Relaxed structures from a DFT study of these cases:
- Mo(CO)6 adsorbed on a full inhibitor layer of 1,2,4-triazole (bound by triazole → C2H3N3*; 2.7 per nm²) on bare W(110)
- the reaction Mo(CO)6 → Mo(CO)5* + CO* at a full inhibitor layer of 1,2,4-triazole (bound by triazole → C2H3N3*; 2.7 per nm²) on bare W(110)
- the reaction [C2H3N3]* + Mo(CO)6 → [C2H3N3]Mo(CO)5* + CO at a full inhibitor layer of 1,2,4-triazole (bound by triazole → C2H3N3*; 2.7 per nm²) on bare W(110)
- Mo(CO)6 adsorbed on a full inhibitor layer of 1,2,4-triazole (bound by triazole → C2H3N3*; 2.7 per nm²), less one molecule per cell, on bare W(110)
- the reaction Mo(CO)6 → Mo(CO)5* + CO* at a full inhibitor layer of 1,2,4-triazole (bound by triazole → C2H3N3*; 2.7 per nm²), less one molecule per cell, on bare W(110)

They can include metastable forms and reference structures, such as a clean host or a free molecule. Learned potentials proposed many of the starting structures, and made any amorphous part.

A slab (C12H9MoN9O6W84), relaxed in r2SCAN+rVV10 with the first 42 atoms held:
121
Lattice="12.9382 0 0 -5.9863 11.47 0 0 0 27.5" pbc="T T F"
W 3.862 0.273 6
W 11.586 0.819 6
W 6.373 1.365 6
W 1.159 1.912 6
W 8.883 2.458 6
W 3.669 3.004 6
W -1.545 3.55 6
W 6.179 4.096 6
W 0.965 4.643 6
W 8.69 5.189 6
W 3.476 5.735 6
W -1.738 6.281 6
W 5.986 6.827 6
W 0.772 7.374 6
W 8.497 7.92 6
W 3.283 8.466 6
W -1.931 9.012 6
W 5.793 9.558 6
W 0.579 10.104 6
W -4.635 10.651 6
W 3.09 11.197 6
W 0 0 8.235
W 7.724 0.546 8.235
W 2.51 1.092 8.235
W 10.235 1.639 8.235
W 5.021 2.185 8.235
W -0.193 2.731 8.235
W 7.531 3.277 8.235
W 2.317 3.823 8.235
W 10.042 4.37 8.235
W 4.828 4.916 8.235
W -0.386 5.462 8.235
W 7.338 6.008 8.235
W 2.124 6.554 8.235
W -3.09 7.101 8.235
W 4.635 7.647 8.235
W -0.579 8.193 8.235
W 7.145 8.739 8.235
W 1.931 9.285 8.235
W -3.283 9.832 8.235
W 4.441 10.378 8.235
W -0.772 10.924 8.235
W 1.179 1.891 10.446
W 3.1 11.189 10.448
W 3.86 0.277 10.485
W 11.572 0.835 10.451
W 6.379 1.371 10.496
W 8.887 2.451 10.47
W 3.655 3.029 10.457
W -1.547 3.57 10.469
W 6.171 4.083 10.488
W 0.962 4.626 10.456
W 8.676 5.202 10.478
W 3.458 5.731 10.459
W -1.756 6.271 10.504
W 5.995 6.815 10.476
W 0.76 7.376 10.45
W 8.516 7.935 10.498
W 3.301 8.467 10.453
W -1.923 8.995 10.477
W 5.795 9.567 10.461
W 0.578 10.107 10.478
W -4.629 10.622 10.481
W 7.781 0.508 12.643
W -0.231 2.708 12.642
W 7.316 6.039 12.627
W 2.079 6.493 12.634
W 4.662 7.739 12.641
W -5.934 11.458 12.623
W 2.503 1.106 12.662
W 10.195 1.611 12.653
W 4.931 2.165 12.675
W 7.54 3.265 12.712
W 2.248 3.731 12.729
W 9.944 4.305 12.719
W -0.329 5.499 12.725
W -0.543 8.171 12.657
W 1.991 9.234 12.678
W -3.145 9.85 12.731
W 4.507 10.484 12.695
W -0.721 10.915 12.674
W 4.772 4.935 12.751
W -3.093 7.082 12.812
W 7.094 8.658 12.779
N 11.012 3.016 13.95
N 6.483 4.754 13.984
N -4.238 11.138 13.959
C 3.057 5.235 14.131
N 6.453 0.155 14.337
N 6.312 2.519 14.32
C 1.04 8.384 14.272
C 4.287 8.968 14.33
N -2.913 5.618 14.392
N -3.241 8.514 14.406
C 5.665 3.767 14.541
C 5.686 1.303 14.637
C -5.337 10.615 14.629
C -0.831 3.5 14.651
O 2.515 4.178 14.721
N -0.599 4.898 14.723
C -1.557 5.869 14.723
C 8.35 8.257 14.757
O -0.09 8.41 14.839
N 7.396 9.229 14.794
O 4.593 10.115 14.774
Mo 3.038 7.375 15.088
H 0.666 11.007 15.118
H 9.378 5.532 15.173
H -2.567 8.559 15.167
H -1.336 6.731 15.346
H 8.143 7.399 15.397
H -5.831 11.215 15.395
H 5.055 1.292 15.524
H -0.444 2.933 15.498
H 5.132 3.921 15.481
C 4.564 6.62 16.141
C 1.683 6.477 16.324
C 2.756 8.903 16.355
O 5.476 6.232 16.724
O 0.933 6.093 17.094
O 2.534 9.781 17.056

A slab (C12H9MoN9O6W84), relaxed in r2SCAN+rVV10 with the first 42 atoms held:
121
Lattice="12.9382 0 0 -5.9863 11.47 0 0 0 27.5" pbc="T T F"
W 3.862 0.273 6
W 11.586 0.819 6
W 6.373 1.365 6
W 1.159 1.912 6
W 8.883 2.458 6
W 3.669 3.004 6
W -1.545 3.55 6
W 6.179 4.096 6
W 0.965 4.643 6
W 8.69 5.189 6
W 3.476 5.735 6
W -1.738 6.281 6
W 5.986 6.827 6
W 0.772 7.374 6
W 8.497 7.92 6
W 3.283 8.466 6
W -1.931 9.012 6
W 5.793 9.558 6
W 0.579 10.104 6
W -4.635 10.651 6
W 3.09 11.197 6
W 0 0 8.235
W 7.724 0.546 8.235
W 2.51 1.092 8.235
W 10.235 1.639 8.235
W 5.021 2.185 8.235
W -0.193 2.731 8.235
W 7.531 3.277 8.235
W 2.317 3.823 8.235
W 10.042 4.37 8.235
W 4.828 4.916 8.235
W -0.386 5.462 8.235
W 7.338 6.008 8.235
W 2.124 6.554 8.235
W -3.09 7.101 8.235
W 4.635 7.647 8.235
W -0.579 8.193 8.235
W 7.145 8.739 8.235
W 1.931 9.285 8.235
W -3.283 9.832 8.235
W 4.441 10.378 8.235
W -0.772 10.924 8.235
W 1.168 1.872 10.443
W 3.651 3.017 10.442
W 0.969 4.621 10.448
W 3.468 5.752 10.443
W 3.281 8.469 10.447
W 3.863 0.279 10.506
W 11.57 0.837 10.451
W 6.376 1.375 10.519
W 8.892 2.458 10.479
W -1.537 3.564 10.49
W 6.163 4.087 10.498
W 8.68 5.201 10.477
W -1.752 6.246 10.509
W 6.006 6.829 10.462
W 0.769 7.363 10.48
W 8.511 7.944 10.504
W -1.916 8.991 10.475
W 5.788 9.569 10.47
W 0.572 10.12 10.463
W -4.632 10.628 10.488
W 3.102 11.188 10.458
W 7.781 0.522 12.639
W -0.209 2.696 12.62
W 2.327 3.795 12.569
W 7.305 6.065 12.631
W 2.141 6.468 12.603
W -0.529 8.174 12.585
W 4.467 10.432 12.604
W 2.476 1.132 12.674
W 10.23 1.598 12.684
W 4.903 2.186 12.74
W 7.552 3.274 12.721
W 9.949 4.335 12.728
W 4.807 4.919 12.666
W 4.589 7.71 12.685
W 1.93 9.24 12.666
W -3.176 9.86 12.73
W -0.7 10.868 12.719
W -5.972 11.455 12.657
W -0.245 5.49 12.811
W -3.096 7.093 12.772
W 7.04 8.674 12.794
N 11.051 3.08 13.962
N 6.478 4.759 13.961
N -4.208 11.147 13.972
C 3.339 8.343 14.077
N 6.475 0.172 14.338
N 6.329 2.541 14.344
N -2.9 5.686 14.381
N -3.333 8.518 14.369
C 5.668 3.783 14.547
C 5.698 1.315 14.65
C -0.801 3.641 14.616
C -1.555 5.994 14.711
C 8.248 8.309 14.718
C -5.295 10.722 14.698
N -0.6 5.015 14.834
O 2.438 8.851 14.796
N 7.366 9.35 14.974
H 0.779 11.059 15.116
H 9.398 5.604 15.168
H -2.692 8.624 15.155
H -0.239 3.026 15.322
H 8.032 7.437 15.33
H -1.379 6.851 15.361
H -5.717 11.392 15.444
H 5.145 3.966 15.486
H 5.098 1.291 15.557
O 3.787 11.144 16.134
O 4.586 6.313 16.287
C 4.605 10.363 16.325
C 5.108 7.331 16.386
Mo 6.073 9.057 16.939
C 7.516 7.872 17.732
C 7.03 10.623 17.82
O 8.325 7.213 18.216
O -5.392 11.459 18.413
C 5.073 8.884 18.623
O 4.482 8.79 19.607

A slab (C12H9MoN9O6W84), relaxed in r2SCAN+rVV10 with the first 42 atoms held:
121
Lattice="12.9382 0 0 -5.9863 11.47 0 0 0 27.5" pbc="T T F"
W 3.862 0.273 6
W 11.586 0.819 6
W 6.373 1.365 6
W 1.159 1.912 6
W 8.883 2.458 6
W 3.669 3.004 6
W -1.545 3.55 6
W 6.179 4.096 6
W 0.965 4.643 6
W 8.69 5.189 6
W 3.476 5.735 6
W -1.738 6.281 6
W 5.986 6.827 6
W 0.772 7.374 6
W 8.497 7.92 6
W 3.283 8.466 6
W -1.931 9.012 6
W 5.793 9.558 6
W 0.579 10.104 6
W -4.635 10.651 6
W 3.09 11.197 6
W 0 0 8.235
W 7.724 0.546 8.235
W 2.51 1.092 8.235
W 10.235 1.639 8.235
W 5.021 2.185 8.235
W -0.193 2.731 8.235
W 7.531 3.277 8.235
W 2.317 3.823 8.235
W 10.042 4.37 8.235
W 4.828 4.916 8.235
W -0.386 5.462 8.235
W 7.338 6.008 8.235
W 2.124 6.554 8.235
W -3.09 7.101 8.235
W 4.635 7.647 8.235
W -0.579 8.193 8.235
W 7.145 8.739 8.235
W 1.931 9.285 8.235
W -3.283 9.832 8.235
W 4.441 10.378 8.235
W -0.772 10.924 8.235
W 1.179 1.891 10.449
W 3.645 3.014 10.449
W 3.464 5.734 10.441
W 0.763 7.381 10.45
W 3.858 0.274 10.492
W 11.568 0.834 10.452
W 6.376 1.371 10.499
W 8.883 2.454 10.472
W -1.544 3.569 10.471
W 6.16 4.085 10.492
W 0.968 4.625 10.461
W 8.675 5.202 10.48
W -1.751 6.269 10.505
W 5.996 6.832 10.469
W 8.516 7.938 10.5
W 3.299 8.468 10.46
W -1.925 8.994 10.475
W 5.791 9.564 10.465
W 0.579 10.106 10.483
W -4.635 10.625 10.481
W 3.096 11.186 10.451
W -0.227 2.715 12.638
W 4.842 4.904 12.635
W 7.316 6.054 12.627
W 2.112 6.467 12.622
W -5.944 11.463 12.616
W 7.777 0.508 12.651
W 2.495 1.1 12.67
W 10.197 1.612 12.658
W 4.925 2.167 12.696
W 7.547 3.25 12.72
W 2.28 3.75 12.703
W 9.949 4.308 12.722
W -0.331 5.509 12.731
W 4.63 7.702 12.668
W -0.554 8.162 12.655
W 1.977 9.23 12.694
W -3.15 9.844 12.727
W 4.499 10.475 12.697
W -0.727 10.925 12.673
W -3.092 7.075 12.811
W 7.077 8.654 12.782
N 6.462 4.744 13.95
N 11.024 3.017 13.952
N -4.251 11.125 13.961
N 6.442 0.169 14.342
N 6.307 2.527 14.337
C 2.428 5.357 14.325
C 0.956 8.517 14.316
C 4.256 8.97 14.326
N -2.908 5.62 14.398
N -3.24 8.509 14.403
C 5.633 3.768 14.518
C -5.35 10.583 14.614
C 5.678 1.314 14.658
C -0.823 3.511 14.651
C -1.552 5.872 14.732
N -0.597 4.903 14.755
C 8.355 8.24 14.755
O -0.202 8.533 14.819
N 7.395 9.204 14.81
O 4.591 10.117 14.765
O 2.38 4.244 14.87
H 0.651 11.011 15.115
H 9.384 5.531 15.179
Mo 2.891 7.488 15.183
H -2.564 8.555 15.163
H -1.334 6.741 15.345
H 7.047 11.188 15.344
H 5.092 3.942 15.449
H 8.155 7.377 15.388
H -0.411 2.93 15.477
H 5.058 1.299 15.552
C 4.297 6.525 16.204
C 1.473 6.815 16.45
C 2.927 8.975 16.515
O 5.135 6.002 16.799
O 0.667 6.545 17.217
O 2.907 9.817 17.293

A slab (C6H9N9W84), relaxed in r2SCAN+rVV10 with the first 42 atoms held:
108
Lattice="12.9382 0 0 -5.9863 11.47 0 0 0 22.5" pbc="T T F"
W 3.862 0.273 6
W 11.586 0.819 6
W 6.373 1.365 6
W 1.159 1.912 6
W 8.883 2.458 6
W 3.669 3.004 6
W -1.545 3.55 6
W 6.179 4.096 6
W 0.965 4.643 6
W 8.69 5.189 6
W 3.476 5.735 6
W -1.738 6.281 6
W 5.986 6.827 6
W 0.772 7.374 6
W 8.497 7.92 6
W 3.283 8.466 6
W -1.931 9.012 6
W 5.793 9.558 6
W 0.579 10.104 6
W -4.635 10.651 6
W 3.09 11.197 6
W 0 0 8.235
W 7.724 0.546 8.235
W 2.51 1.092 8.235
W 10.235 1.639 8.235
W 5.021 2.185 8.235
W -0.193 2.731 8.235
W 7.531 3.277 8.235
W 2.317 3.823 8.235
W 10.042 4.37 8.235
W 4.828 4.916 8.235
W -0.386 5.462 8.235
W 7.338 6.008 8.235
W 2.124 6.554 8.235
W -3.09 7.101 8.235
W 4.635 7.647 8.235
W -0.579 8.193 8.235
W 7.145 8.739 8.235
W 1.931 9.285 8.235
W -3.283 9.832 8.235
W 4.441 10.378 8.235
W -0.772 10.924 8.235
W 1.169 1.876 10.443
W 3.65 3.017 10.445
W 3.463 5.74 10.432
W 3.865 0.275 10.508
W 11.572 0.848 10.452
W 6.374 1.372 10.517
W 8.886 2.454 10.482
W -1.544 3.57 10.482
W 6.166 4.085 10.495
W 0.963 4.614 10.454
W 8.674 5.208 10.477
W -1.753 6.255 10.509
W 5.991 6.839 10.483
W 0.763 7.355 10.467
W 8.515 7.944 10.507
W 3.29 8.464 10.455
W -1.918 8.994 10.475
W 5.794 9.579 10.455
W 0.584 10.111 10.477
W -4.635 10.63 10.491
W 3.107 11.199 10.451
W 0.008 0.002 12.637
W 2.313 3.795 12.575
W 7.328 6.072 12.638
W 2.161 6.508 12.592
W 4.624 7.688 12.6
W -0.499 8.171 12.601
W 1.971 9.225 12.593
W 4.436 10.387 12.604
W 7.781 0.508 12.667
W 2.469 1.128 12.683
W 10.219 1.585 12.674
W 4.904 2.187 12.733
W -0.22 2.708 12.659
W 7.555 3.27 12.719
W 9.967 4.318 12.725
W 4.805 4.929 12.671
W -3.162 9.853 12.734
W -0.693 10.854 12.726
W -0.253 5.508 12.789
W -3.082 7.092 12.79
W 7.028 8.691 12.819
N 11.015 3.042 13.961
N 6.476 4.774 13.96
N -4.242 11.134 13.972
N 6.321 2.554 14.346
N 6.446 0.184 14.354
N -2.862 5.665 14.38
N -3.274 8.506 14.391
C 5.664 3.801 14.542
C 5.67 1.336 14.647
C -5.338 10.616 14.645
C -0.828 3.522 14.671
C -1.508 5.928 14.722
C 8.317 8.245 14.748
N -0.568 4.921 14.759
N 7.376 9.234 14.839
H 0.72 11.08 15.147
H 9.428 5.57 15.159
H -2.612 8.584 15.16
H -1.317 6.762 15.4
H 8.123 7.388 15.392
H -5.828 11.234 15.4
H -0.464 2.943 15.519
H 5.149 3.984 15.488
H 5.064 1.321 15.55

A slab (C12H9MoN9O6W84), relaxed in r2SCAN+rVV10 with the first 42 atoms held:
121
Lattice="12.9382 0 0 -5.9863 11.47 0 0 0 27.5" pbc="T T F"
W 3.862 0.273 6
W 11.586 0.819 6
W 6.373 1.365 6
W 1.159 1.912 6
W 8.883 2.458 6
W 3.669 3.004 6
W -1.545 3.55 6
W 6.179 4.096 6
W 0.965 4.643 6
W 8.69 5.189 6
W 3.476 5.735 6
W -1.738 6.281 6
W 5.986 6.827 6
W 0.772 7.374 6
W 8.497 7.92 6
W 3.283 8.466 6
W -1.931 9.012 6
W 5.793 9.558 6
W 0.579 10.104 6
W -4.635 10.651 6
W 3.09 11.197 6
W 0 0 8.235
W 7.724 0.546 8.235
W 2.51 1.092 8.235
W 10.235 1.639 8.235
W 5.021 2.185 8.235
W -0.193 2.731 8.235
W 7.531 3.277 8.235
W 2.317 3.823 8.235
W 10.042 4.37 8.235
W 4.828 4.916 8.235
W -0.386 5.462 8.235
W 7.338 6.008 8.235
W 2.124 6.554 8.235
W -3.09 7.101 8.235
W 4.635 7.647 8.235
W -0.579 8.193 8.235
W 7.145 8.739 8.235
W 1.931 9.285 8.235
W -3.283 9.832 8.235
W 4.441 10.378 8.235
W -0.772 10.924 8.235
W 1.167 1.882 10.441
W 3.647 3.014 10.441
W 3.464 5.746 10.446
W 3.099 11.193 10.445
W 3.854 0.276 10.491
W 11.564 0.834 10.459
W 6.375 1.374 10.502
W 8.885 2.455 10.474
W -1.545 3.569 10.475
W 6.163 4.083 10.487
W 0.969 4.635 10.472
W 8.68 5.204 10.476
W -1.744 6.271 10.513
W 5.997 6.82 10.466
W 0.77 7.374 10.456
W 8.518 7.941 10.498
W 3.291 8.458 10.454
W -1.921 8.994 10.476
W 5.787 9.563 10.469
W 0.571 10.109 10.472
W -4.64 10.625 10.484
W 7.769 0.519 12.644
W -0.237 2.709 12.646
W 2.285 3.729 12.61
W 4.841 4.904 12.64
W 7.329 6.047 12.613
W 1.944 9.252 12.635
W -5.954 11.465 12.633
W 2.487 1.103 12.671
W 10.199 1.604 12.668
W 4.914 2.182 12.704
W 7.55 3.259 12.722
W 9.953 4.312 12.721
W 2.175 6.468 12.742
W 4.634 7.675 12.68
W -0.545 8.173 12.67
W -3.153 9.856 12.721
W 4.463 10.447 12.672
W -0.727 10.936 12.672
W -0.297 5.521 12.756
W -3.09 7.085 12.807
W 7.088 8.653 12.774
N 11.004 3.014 13.955
N 6.463 4.761 13.95
N -4.242 11.14 13.959
C 4.745 8.868 14.232
N 6.439 0.192 14.335
N 6.307 2.547 14.338
C 2.279 5.273 14.318
N -2.897 5.633 14.392
N -3.216 8.525 14.397
C 0.925 8.668 14.391
C 5.637 3.79 14.526
C -5.329 10.611 14.639
C 5.678 1.334 14.659
C -0.842 3.488 14.667
N -0.601 4.878 14.747
C -1.537 5.867 14.732
C 8.382 8.268 14.763
O -0.288 8.615 14.768
N 7.425 9.229 14.82
O 4.639 9.894 14.942
O 2.346 4.408 15.134
H 0.678 11.043 15.108
H 9.395 5.537 15.173
H -2.534 8.572 15.152
H -1.311 6.725 15.359
H 8.182 7.399 15.389
Mo 2.791 8.458 15.379
H -5.818 11.211 15.408
H -0.462 2.91 15.508
H 5.105 3.971 15.464
H 5.062 1.315 15.555
C 1.561 7.223 16.273
C 4.094 7.45 16.567
C 2.252 9.749 16.746
O 0.84 6.559 16.874
O 4.747 6.782 17.232
O 1.886 10.537 17.508
